Relaxed surfaces of Na2PdF5 (P21/c)

Miller indices refer to the conventional cell with roughly a = 7.8 Å, b = 5.3 Å, c = 10.9 Å, beta = 109.0°. A slab's termination, or an adsorbate's site, needn't be the most stable one. Unless it was free, the lattice is the bulk crystal's, which may come from another functional.

A (21-1) slab (80 F, 32 Na and 16 Pd atoms, net moment 0.8 μB), relaxed in r2SCAN+rVV10 with the first 54 atoms held:
128
Lattice="12.029 0 0 -5.2569 11.1635 0 0 0 27.1433" pbc="T T F"
F 3.48 2.1 11.338
F 8.04 1.677 11.493
F 3.839 8.64 11.5
Na -0.494 1.526 11.726
F 6.361 3.825 11.675
F 6.339 7.31 11.664
Na 2.217 7.096 11.769
Na 2.765 10.608 11.789
Na 5.616 1.674 11.856
Pd 2.28 3.531 12.009
Pd 8.295 3.531 12.009
Pd -0.348 9.112 12.009
Pd 5.666 9.112 12.009
Na -1.056 5.387 12.162
Na -3.461 7.617 12.23
Na -2.913 11.129 12.25
F 10.228 3.237 12.344
Na 5.054 5.535 12.293
F 4.993 10.915 12.355
F 8.549 5.384 12.525
F 7.493 9.585 12.519
F 1.081 4.961 12.681
F 1.344 1.88 13.025
F -1.314 7.479 13.027
F 1.307 8.831 13.01
F -0.941 10.552 13.191
F 3.479 3.927 13.484
F 3.362 6.666 13.659
F 7.781 0.04 13.952
F 5.533 1.761 14.133
F 8.155 3.113 14.116
F 5.497 8.712 14.119
F 5.76 5.631 14.462
F 11.376 1.008 14.624
F -1.709 5.208 14.618
F -3.388 7.356 14.8
F -3.409 10.841 14.788
Na 10.302 2.975 14.914
Na 1.787 5.057 14.85
Na 4.497 10.627 14.893
Na 7.896 5.205 14.981
Pd 1.174 1.48 15.134
Pd 7.189 1.48 15.134
Pd -1.454 7.061 15.134
Pd 4.56 7.061 15.134
Na 1.224 8.918 15.287
Na 4.624 3.496 15.375
Na 7.334 9.066 15.418
Na -1.181 11.148 15.354
F 0.501 3.282 15.48
F 0.48 6.767 15.468
F 3.002 1.952 15.644
F -1.2 8.915 15.65
F 3.361 8.492 15.806
F 5.408 10.695 7.564
F 9.998 4.145 7.706
F 0.906 1.524 7.906
F 7.716 5.773 7.986
F -1.71 7.022 7.97
F 1.512 5.068 8.31
F -4.143 9.601 8.287
F 0.309 9.307 8.418
F 4.072 0.311 8.564
Na -0.057 3.425 8.606
F 4.011 3.777 8.581
Na 0.435 7.056 8.704
Na 3.958 9.215 8.675
Na -1.988 9.304 8.715
Pd 5.974 0.013 8.816
Pd 3.339 5.6 8.756
Pd 9.404 5.537 8.881
Pd 6.746 11.124 8.869
F 2.67 7.435 8.954
Na 2.722 1.955 9.145
Na 6.188 4.158 9.113
F 5.176 6.204 9.134
Na 6.915 7.646 9.119
F 2.649 10.865 9.145
Na 8.691 1.804 9.172
F 6.378 1.916 9.168
F 10.818 1.439 9.578
F 8.478 4.04 9.848
F -0.979 5.245 9.867
F 5.821 9.521 9.897
F -3.223 6.923 10.104
F 1.222 0.358 10.315
F 1.065 3.132 10.558
F 0.245 7.65 10.856
F 3.218 5.165 11.009
F -2.011 9.359 11.024
F 0.616 10.714 11.05
F 8.852 1.233 16.12
F 3.622 5.427 16.134
F 0.968 11.041 16.093
F 6.596 2.943 16.287
F 5.776 7.46 16.585
F 5.618 10.234 16.829
F 10.064 3.669 17.039
F 1.02 1.071 17.246
F 7.819 5.347 17.276
F -1.637 6.552 17.296
F -3.977 9.153 17.565
Na -0.074 2.946 18.024
F 1.665 4.388 18.009
Na 0.653 6.434 18.03
Na 4.119 8.637 17.998
F 0.463 8.676 17.975
Na -1.851 8.789 17.971
F -1.066 10.891 17.998
F 4.171 3.157 18.189
Pd 9.466 5.055 18.262
Pd 0.866 10.579 18.328
Pd 6.867 10.631 18.274
Na 8.829 1.288 18.428
Na 6.405 3.536 18.44
Pd 3.501 4.992 18.388
Na 2.883 1.377 18.469
Na 6.898 7.167 18.537
F 2.83 6.815 18.563
F 2.769 10.281 18.579
F 6.531 1.285 18.726
F 5.329 5.525 18.833
F 10.984 0.991 18.856
F 8.55 3.57 19.174
F -0.876 4.82 19.157
F 5.934 9.069 19.238
F 8.872 6.448 19.438
F -3.824 11.06 19.58

A (001) slab (40 F, 16 Na and 8 Pd atoms), relaxed in r2SCAN+rVV10:
64
Lattice="5.2372 0 0 0 7.7956 0 0 0 34.0219" pbc="T T F"
F 1.713 1.712 7.577
Na 0.446 7.359 7.601
F 1.347 5.192 7.804
F 3.916 6.085 7.915
Na 0.171 3.29 8.102
F 4.284 1.077 8.537
F 3.522 3.65 9.224
Pd 2.606 1.69 9.328
Pd 2.608 5.596 9.253
F 1.697 7.533 9.45
F 0.935 2.309 10.114
F 1.28 5.118 10.6
Na 5.085 0.132 10.69
F 3.814 6.029 10.752
F 3.478 1.657 11.11
Na 4.812 3.777 11.191
Na 2.257 5.764 12.517
F 0.875 0.135 12.661
F 1.11 3.417 12.914
Na 2.516 1.651 13.138
F 3.806 4.26 13.159
F 3.592 7.179 13.656
Pd 0.018 0.003 14.445
Pd 0.003 3.904 14.443
F 0.93 5.848 14.407
F 4.337 1.951 14.471
F 1.685 0.624 15.22
F 1.434 3.542 15.728
Na 2.735 6.181 15.755
F 4.124 4.386 15.973
F 4.404 7.665 16.232
Na 3.02 2.053 16.342
Na 0.401 4.036 17.68
F 1.785 6.22 17.79
F 1.505 1.703 18.049
F 4.053 2.547 18.294
Na 0.116 7.704 18.266
F 4.304 5.465 18.802
F 3.548 0.241 19.615
Pd 2.622 2.185 19.579
F 1.718 4.138 19.551
Pd 2.637 6.086 19.577
F 0.974 6.706 20.366
F 1.187 1.829 20.862
Na 5.134 4.438 20.884
F 3.728 2.672 21.108
F 3.493 5.954 21.361
Na 4.876 0.325 21.505
Na 2.194 2.312 22.831
F 0.86 4.433 22.911
F 1.196 0.06 23.27
Na 2.467 5.957 23.331
F 3.899 0.972 23.422
F 3.553 3.78 23.908
F 4.315 6.352 24.572
Pd 5.224 4.399 24.694
Pd 5.227 0.493 24.769
F 0.903 2.44 24.798
F 1.666 5.013 25.485
Na 2.789 2.8 25.92
F 1.298 0.004 26.107
F 3.965 0.897 26.218
F 4.332 4.378 26.445
Na 3.065 6.526 26.421

A (100) slab (40 F, 16 Na and 8 Pd atoms), relaxed in r2SCAN+rVV10 with the first 26 atoms held:
64
Lattice="5.2372 0 0 0 10.8291 0 0 0 28.878" pbc="T T F"
Pd 0 1.228 12.225
F 3.819 2.572 12.156
Pd 2.619 6.643 12.225
F 4.036 7.987 12.156
F 1.201 5.299 12.294
F 1.418 10.714 12.294
F 3.747 5.349 13.161
F 4.109 10.764 13.161
Na 2.232 3.607 13.381
Na 0.386 9.022 13.381
F 0.915 1.859 14.07
F 1.704 7.274 14.07
Na 2.728 0.695 14.808
Na 5.128 6.11 14.808
F 3.569 2.981 15.082
F 4.287 8.396 15.082
F 0.843 4.197 15.479
F 1.776 9.612 15.479
Pd 0 2.457 15.924
Pd 2.619 7.871 15.924
F 4.394 0.717 16.369
F 3.462 6.131 16.369
F 1.668 1.933 16.766
F 0.95 7.347 16.766
Na 2.509 4.219 17.04
Na 0.11 9.633 17.04
F 3.595 0.371 7.481
F 4.261 5.786 7.481
Na 5.214 3.727 7.702
Na 2.642 9.142 7.702
F 0.771 1.71 7.998
F 1.848 7.124 7.998
Pd 2.612 5.36 8.417
Pd 0.006 10.774 8.417
F 3.395 3.604 8.912
F 4.461 9.019 8.912
F 0.929 4.902 9.35
F 1.689 10.316 9.35
Na 2.505 1.661 9.503
Na 0.114 7.075 9.503
F 4.339 0.596 10.483
F 3.517 6.011 10.483
Na 4.844 4.267 11.061
Na 3.012 9.682 11.061
F 1.126 2.499 11.275
F 1.493 7.913 11.275
F 4.397 3.073 17.892
F 3.459 8.488 17.892
Na 3.02 1.331 18.472
Na 4.835 6.746 18.472
F 1.07 4.996 18.686
F 1.548 10.41 18.686
F 1.357 2.364 19.606
Pd 5.2 3.698 19.631
F 3.794 5.031 19.565
F 1.262 7.779 19.606
Pd 2.656 9.113 19.631
F 4.062 10.446 19.565
F 4.135 2.346 20.481
F 3.721 7.761 20.481
Na 0.454 0.578 20.696
Na 2.165 5.992 20.696
F 0.699 4.431 21.291
F 1.919 9.846 21.291

A (011) slab (60 F, 24 Na and 12 Pd atoms), relaxed in r2SCAN+rVV10:
96
Lattice="7.7956 0 0 -3.4128 11.5347 0 0 0 27.857" pbc="T T F"
F 0.853 10.755 7.528
F 6.967 0.403 7.559
F -1.31 4.651 7.635
F 1.689 4.674 7.682
Na 0.223 8.659 7.74
Na 4.144 7.912 7.755
Na 6.114 2.528 8.035
F -1.487 7.414 8.093
Na 2.012 2.567 8.408
F 4.113 5.82 8.446
F 1.989 7.542 8.355
F 1.864 0.279 8.486
F 4.164 1.841 8.769
F 4.262 9.575 9.146
Pd -1.697 5.743 9.163
Pd 2.183 5.692 9.227
Pd 7.72 0.064 9.283
Pd 0.404 11.47 9.26
F 0.012 2.068 9.425
F 0.011 9.59 9.771
F 0.25 5.567 10.104
F 2.369 11.242 10.147
F 2.472 3.947 10.152
F 5.729 4.075 10.161
Na 2.266 8.898 10.378
F 5.736 6.869 10.75
F 2.687 6.695 10.816
Na -1.991 9.138 10.829
F 3.396 0.628 11.027
Na 4.169 2.706 11.01
Na 0.003 3.488 11.125
F -2.774 11.34 11.073
Na 4.28 5.779 12.115
F 3.703 9.234 12.114
Na 0.285 6.442 12.179
F 0.953 8.544 12.15
F 1.585 2.467 12.334
Na 2.848 11.494 12.335
F 6.281 2.194 12.367
Na 2.064 0.269 12.788
F -1.167 4.866 12.78
F 4.133 3.695 13.046
F -1.464 9.476 13.05
F 1.873 5.189 13.18
F 0.937 11.027 13.52
Pd 2.191 3.389 13.929
Pd 6.089 3.389 13.929
F 4.416 7.172 13.866
Pd 0.485 9.157 13.929
Pd 4.383 9.157 13.929
F 4.349 11.141 13.991
F 0.033 7.287 14.337
F 2.51 1.59 14.677
F 0.249 3.084 14.811
F 2.434 8.837 14.807
F 5.55 1.913 15.077
Na 2.319 6.51 15.069
F 2.797 4.312 15.523
F 5.897 4.585 15.49
Na -1.878 6.819 15.522
Na 4.097 0.337 15.678
Na 0.103 1 15.742
F 5.063 9.079 15.743
F 0.017 9.77 15.707
Na 4.38 3.291 16.732
Na 0.214 4.073 16.847
F 0.986 6.151 16.83
F 3.744 6.973 16.784
F 1.696 0.084 17.041
Na 2.961 9.175 17.028
F 3.029 11.445 17.107
Na -1.296 9.415 17.479
F 6.45 2.704 17.696
F 1.911 2.832 17.705
F -1.399 7.071 17.71
F 4.133 1.212 17.753
F 0.959 8.724 18.086
F 4.371 4.711 18.432
Pd 2.2 1.086 18.63
Pd 4.458 6.715 18.574
Pd 0.566 6.844 18.597
Pd 6.08 1.036 18.694
F 4.503 8.739 18.711
F 0.219 4.938 19.088
F 0.27 0.959 19.411
Na 2.37 4.212 19.449
F 2.519 6.5 19.371
F -1.019 10.772 19.502
Na 6.064 4.251 19.822
F 2.457 10.899 19.764
Na 0.747 9.655 20.117
Na 4.622 10.402 20.102
F 2.693 2.105 20.175
F 5.693 2.128 20.222
F 5.212 6.376 20.298
F 0.117 7.558 20.33

A (100) slab (40 F, 16 Na and 8 Pd atoms, net moment 0.3 μB), relaxed in r2SCAN+rVV10 with the first 30 atoms held:
64
Lattice="5.2372 0 0 0 10.8291 0 0 0 29.6167" pbc="T T F"
Na 4.851 4.264 11.808
Na 3.005 9.679 11.808
F 1.128 2.522 12.028
F 1.49 7.936 12.028
F 3.819 2.572 12.895
F 4.036 7.987 12.895
Pd 0 1.228 12.964
F 1.201 5.299 13.033
Pd 2.619 6.643 12.964
F 1.418 10.714 13.033
F 3.747 5.349 13.899
F 4.109 10.764 13.899
Na 2.232 3.607 14.12
Na 0.386 9.022 14.12
F 0.915 1.859 14.808
F 1.704 7.274 14.808
Na 2.728 0.695 15.547
Na 5.128 6.11 15.547
F 3.569 2.981 15.821
F 4.287 8.396 15.821
F 0.843 4.197 16.218
F 1.776 9.612 16.218
Pd 0 2.457 16.663
Pd 2.619 7.871 16.663
F 4.394 0.717 17.108
F 3.462 6.131 17.108
F 1.668 1.933 17.505
F 0.95 7.347 17.505
Na 2.509 4.219 17.779
Na 0.11 9.633 17.779
F 0.548 10.073 7.648
F 4.222 5.871 8.248
Na 2.498 9.209 8.288
Na 5.164 3.816 8.403
F 3.451 0.497 8.452
F 1.818 7.186 8.813
F 0.615 1.774 8.93
Pd 2.571 5.414 9.167
Pd 5.081 10.821 9.301
F 3.337 3.632 9.581
F 4.235 9.082 9.784
F 0.888 4.925 10.08
Na 0.055 7.124 10.243
F 1.506 10.338 10.168
Na 2.406 1.776 10.301
F 4.28 0.642 11.032
F 3.529 5.996 11.221
F 4.37 3.188 18.431
F 3.562 8.368 18.624
Na 3.228 1.423 19.213
Na 5.002 6.587 19.228
F 1.736 10.385 19.313
F 1.402 5.004 19.613
F 4.266 10.39 20.122
Pd 2.816 9.119 20.298
F 1.66 2.271 20.449
F 1.375 7.836 20.367
Pd 0.277 3.634 20.528
F 4.179 5.072 20.677
F 3.864 7.809 21.217
Na 0.606 0.535 21.334
F 4.407 2.25 21.327
Na 2.397 6.052 21.296
F 2.164 9.909 21.937

A (001) slab (60 F, 24 Na and 12 Pd atoms), relaxed in r2SCAN+rVV10 with the first 36 atoms held:
96
Lattice="5.2372 0 0 0 7.7956 0 0 0 44.2991" pbc="T T F"
F 4.394 7.67 16.233
Na 3.005 2.051 16.335
Na 0.386 4.038 17.687
F 1.776 6.215 17.788
F 1.49 1.711 18.058
F 4.036 2.55 18.283
Na 0.11 7.703 18.26
F 4.287 5.455 18.817
F 3.533 0.242 19.598
Pd 2.619 2.191 19.58
F 1.704 4.141 19.563
Pd 2.619 6.089 19.58
F 0.95 6.723 20.343
F 1.201 1.833 20.877
Na 5.128 4.475 20.901
F 3.747 2.672 21.103
F 3.462 5.963 21.372
Na 4.851 0.345 21.473
Na 2.232 2.332 22.826
F 0.843 4.509 22.927
F 1.128 0.004 23.196
F 3.819 0.843 23.422
Na 2.509 5.997 23.398
F 3.569 3.749 23.956
Pd 0 0.485 24.719
F 0.915 2.434 24.702
Pd 0 4.383 24.719
F 4.322 6.331 24.736
F 1.668 5.017 25.482
F 1.418 0.127 26.016
Na 2.728 2.769 26.039
F 4.109 0.965 26.241
F 4.394 4.257 26.511
Na 3.005 6.434 26.612
Na 0.386 0.625 27.964
F 1.776 2.802 28.066
F 1.697 1.725 7.575
Na 0.424 7.37 7.602
F 1.32 5.205 7.808
F 3.886 6.106 7.908
Na 0.151 3.297 8.1
F 4.267 1.092 8.537
F 3.504 3.668 9.222
Pd 2.587 1.706 9.327
Pd 2.587 5.612 9.253
F 1.676 7.547 9.45
F 0.917 2.324 10.113
F 1.265 5.131 10.605
Na 5.068 0.15 10.692
F 3.797 6.048 10.747
F 3.46 1.674 11.109
Na 4.795 3.793 11.19
Na 2.244 5.774 12.517
F 0.86 0.143 12.66
F 1.095 3.423 12.914
Na 2.501 1.658 13.137
F 3.794 4.274 13.162
F 3.578 7.189 13.655
Pd 0.005 0.008 14.445
Pd 5.228 3.912 14.444
F 0.918 5.854 14.407
F 4.323 1.959 14.469
F 1.672 0.626 15.222
F 1.42 3.545 15.729
Na 2.723 6.186 15.756
F 4.114 4.396 15.975
F 1.495 6.076 28.324
Na 0.104 4.286 28.544
F 4.038 6.927 28.57
F 4.291 2.051 29.077
F 1.705 0.717 29.83
Pd 2.623 2.668 29.854
F 3.537 4.618 29.892
Pd 2.609 6.56 29.855
F 0.959 3.283 30.644
F 1.175 6.198 31.138
Na 5.12 1.019 31.162
F 3.714 7.049 31.385
F 3.478 2.534 31.639
Na 4.862 4.698 31.782
Na 2.176 6.679 33.109
F 0.842 1.003 33.19
Na 2.45 2.526 33.607
F 1.179 4.424 33.552
F 3.884 5.341 33.694
F 3.535 0.352 34.187
F 4.295 2.925 34.849
Pd 5.206 0.971 34.972
Pd 5.205 4.86 35.047
F 0.885 6.804 35.077
F 1.648 1.584 35.762
Na 2.769 7.175 36.199
F 1.267 4.366 36.391
F 3.938 5.267 36.491
F 4.315 0.951 36.724
Na 3.043 3.102 36.697
